Relaxed structures from a DFT study of gaseous TeMeCl; name: chloro(methyl)tellurium

They can include metastable forms and fragments. An ion may have rearranged or come apart. Learned potentials proposed many of the starting structures.

The neutral form of TeMeCl (1 C, 1 Cl, 3 H and 1 Te atoms, singlet), relaxed in ωB97X-D3(BJ):
6
pbc="F F F"
Te 0.404 -0.189 1.537
C 0.095 -0.386 -0.548
H -0.971 -0.396 -0.757
H 0.589 0.432 -1.067
H 0.542 -1.337 -0.844
Cl -0.659 1.878 1.678

The cation of TeMeCl (1 C, 1 Cl, 3 H and 1 Te atoms, charge +1, doublet), relaxed in ωB97X-D3(BJ):
6
pbc="F F F"
Te 0.204 0.038 1.548
C 0.158 -0.456 -0.487
H -0.886 -0.487 -0.8
H 0.708 0.313 -1.032
H 0.633 -1.433 -0.596
Cl -0.816 2.026 1.367

The anion of TeMeCl (1 C, 1 Cl, 3 H and 1 Te atoms, charge -1, doublet), relaxed in ωB97X-D3(BJ):
6
pbc="F F F"
Te 0.509 -0.374 1.633
C 0.142 -0.441 -0.469
H -0.933 -0.403 -0.636
H 0.608 0.428 -0.93
H 0.56 -1.362 -0.88
Cl -0.885 2.151 1.282
